Relaxed crystal structures

Fe2C7O7S2 (Pnma), relaxed in r2SCAN+rVV10:
{"group": "Pnma", "cell": {"a": 13.644, "b": 12.52, "c": 6.51}, "sites": [["Fe", "8d", 0.1207, 0.1512, 0.2264], ["C", "4c", 0.289, 0.25, 0.3686], ["C", "8d", 0.0079, 0.1183, 0.3438], ["C", "8d", 0.0683, 0.129, 0.9828], ["C", "8d", 0.1835, 0.0281, 0.253], ["O", "4c", 0.3694, 0.25, 0.4375], ["O", "8d", 0.0316, 0.1126, 0.8277], ["O", "8d", 0.0663, 0.596, 0.5862], ["O", "8d", 0.226, 0.5507, 0.2599], ["S", "4c", 0.1717, 0.25, 0.4981], ["S", "4c", 0.2468, 0.25, 0.1029]]}

Sr2FeHfO6 (C2/m), relaxed in r2SCAN+rVV10:
{"group": "C2/m", "cell": {"a": 9.577, "b": 5.637, "c": 5.668, "beta": 126.03}, "sites": [["Sr", "4i", 0.2503, 0, 0.7489], ["Fe", "2a", 0, 0, 0], ["Hf", "2d", 0, 0.5, 0.5], ["O", "4i", 0.2361, 0, 0.1893], ["O", "8j", 0.0243, 0.2453, 0.2691]]}

Fe2TeO6 (P42/mnm), relaxed in r2SCAN+rVV10:
{"group": "P4_2/mnm", "cell": {"a": 4.598, "c": 9.085}, "sites": [["Te", "2a", 0, 0, 0], ["Fe", "4e", 0, 0, 0.3348], ["O", "4f", 0.2966, 0.2966, 0], ["O", "8j", 0.3065, 0.3065, 0.3389]]}

BaFeO4 (Pnma), relaxed in r2SCAN+rVV10:
{"group": "Pnma", "cell": {"a": 9.06, "b": 5.412, "c": 7.256}, "sites": [["Ba", "4c", 0.1815, 0.25, 0.1581], ["Fe", "4c", 0.0638, 0.25, 0.6928], ["O", "4c", 0.8988, 0.25, 0.606], ["O", "4c", 0.1971, 0.25, 0.5416], ["O", "8d", 0.0845, 0.0065, 0.8256]]}

FeInTeO6 (P321), relaxed in r2SCAN+rVV10:
{"group": "P321", "cell": {"a": 8.702, "c": 4.73}, "sites": [["Te", "1a", 0, 0, 0], ["Te", "2d", "1/3", "2/3", 0.5063], ["In", "3e", 0.3678, 0, 0], ["Fe", "3f", 0.7038, 0, 0.5], ["O", "6g", 0.112, 0.9014, 0.7721], ["O", "6g", 0.4102, 0.5336, 0.7283], ["O", "6g", 0.2261, 0.7735, 0.2834]]}

Fe2TeO6 (P321), relaxed in r2SCAN+rVV10:
{"group": "P321", "cell": {"a": 8.536, "c": 4.549}, "sites": [["Te", "1a", 0, 0, 0], ["Te", "2d", "1/3", "2/3", 0.5061], ["Fe", "3e", 0.3647, 0, 0], ["Fe", "3f", 0.7003, 0, 0.5], ["O", "6g", 0.1201, 0.9026, 0.772], ["O", "6g", 0.4256, 0.5424, 0.7395], ["O", "6g", 0.2281, 0.7791, 0.2742]]}

NaLa2FeO6 (P21/c), relaxed in r2SCAN+rVV10:
{"group": "P2_1/n", "cell": {"a": 5.531, "b": 5.645, "c": 7.847, "beta": 89.71}, "sites": [["Fe", "2a", 0, 0, 0], ["Na", "2d", 0, 0, 0.5], ["La", "4e", 0.9905, 0.5481, 0.2507], ["O", "4e", 0.0818, 0.978, 0.2267], ["O", "4e", 0.2684, 0.1854, 0.9589], ["O", "4e", 0.1818, 0.7309, 0.9536]]}

LiY2FeO6 (P21/c), relaxed in r2SCAN+rVV10:
{"group": "P2_1/n", "cell": {"a": 5.148, "b": 5.529, "c": 7.327, "beta": 90.54}, "sites": [["Fe", "2a", 0, 0, 0], ["Li", "2d", 0, 0, 0.5], ["Y", "4e", 0.9819, 0.5765, 0.2512], ["O", "4e", 0.0963, 0.9714, 0.2401], ["O", "4e", 0.2934, 0.1801, 0.9535], ["O", "4e", 0.176, 0.7142, 0.9481]]}

LiLa2FeO6 (R-3), relaxed in HSE06+D3:
{"group": "R-3", "cell": {"a": 5.371, "c": 12.937}, "sites": [["Fe", "3a", 0, 0, 0], ["Li", "3b", 0, 0, 0.5], ["La", "6c", 0, 0, 0.2503], ["O", "18f", 0.1145, 0.3165, 0.0804]]}

CaLaMgFeO6 (Pc), relaxed in r2SCAN+rVV10:
{"group": "Pn", "cell": {"a": 5.394, "b": 5.387, "c": 7.603, "beta": 89.77}, "sites": [["Fe", "2a", 0, 0.2496, 0], ["Mg", "2a", 0.0004, 0.2484, 0.499], ["La", "2a", 0.9969, 0.7704, 0.2494], ["Ca", "2a", 0.0073, 0.7152, 0.7498], ["O", "2a", 0.0698, 0.2421, 0.2368], ["O", "2a", 0.9425, 0.2619, 0.7614], ["O", "2a", 0.2628, 0.4642, 0.9692], ["O", "2a", 0.7315, 0.0444, 0.036], ["O", "2a", 0.2037, 0.9795, 0.9626], ["O", "2a", 0.7885, 0.516, 0.0303]]}

Ca2FeGaO6 (P21/c), relaxed in r2SCAN+rVV10:
{"group": "P2_1/n", "cell": {"a": 5.261, "b": 5.303, "c": 7.446, "beta": 89.89}, "sites": [["Fe", "2a", 0, 0, 0], ["Ga", "2d", 0, 0, 0.5], ["Ca", "4e", 0.992, 0.5408, 0.2501], ["O", "4e", 0.0717, 0.9871, 0.2425], ["O", "4e", 0.2812, 0.2049, 0.9628], ["O", "4e", 0.2026, 0.7186, 0.9624]]}

Ca2FeAlO6 (P21/c), relaxed in r2SCAN:
{"group": "P2_1/n", "cell": {"a": 5.22, "b": 5.224, "c": 7.37, "beta": 89.93}, "sites": [["Fe", "2a", 0, 0, 0], ["Al", "2d", 0, 0, 0.5], ["Ca", "4e", 0.9949, 0.5292, 0.2501], ["O", "4e", 0.06, 0.9922, 0.2468], ["O", "4e", 0.278, 0.2161, 0.9686], ["O", "4e", 0.2149, 0.7214, 0.969]]}

SrLaMgFeO6 (R3), relaxed in r2SCAN+rVV10:
{"group": "R3", "cell": {"a": 5.447, "c": 13.214}, "sites": [["Fe", "3a", 0, 0, 0], ["Mg", "3a", 0, 0, 0.5], ["La", "3a", 0, 0, 0.2497], ["Sr", "3a", 0, 0, 0.7499], ["O", "9b", 0.1262, 0.3168, 0.0794], ["O", "9b", 0.8841, 0.6835, 0.9196]]}

SrLaMgFeO6 (Cm), relaxed in r2SCAN+rVV10:
{"group": "Cm", "cell": {"a": 9.39, "b": 5.416, "c": 5.459, "beta": 125.42}, "sites": [["Sr", "2a", 0, 0, 0], ["La", "2a", 0.4997, 0, 0.4973], ["Mg", "2a", 0.2502, 0, 0.7497], ["Fe", "2a", 0.7501, 0, 0.2501], ["O", "2a", 0.5114, 0, 0.9614], ["O", "2a", 0.9879, 0, 0.5256], ["O", "4b", 0.2267, 0.264, 0.4671], ["O", "4b", 0.2722, 0.2574, 0.038]]}

SrLaMgFeO6 (P21/m), relaxed in r2SCAN+rVV10:
{"group": "P2_1/m", "cell": {"a": 5.454, "b": 5.421, "c": 7.666, "beta": 90.09}, "sites": [["Sr", "2e", 0.2463, 0.25, 0.0003], ["La", "2e", 0.2481, 0.25, 0.4998], ["Mg", "2e", 0.7482, 0.25, 0.2444], ["Fe", "2e", 0.7515, 0.25, 0.7508], ["O", "2e", 0.7158, 0.25, 0.9839], ["O", "2e", 0.7887, 0.25, 0.5074], ["O", "4f", 0.0126, 0.5105, 0.2408], ["O", "4f", 0.4882, 0.511, 0.278]]}
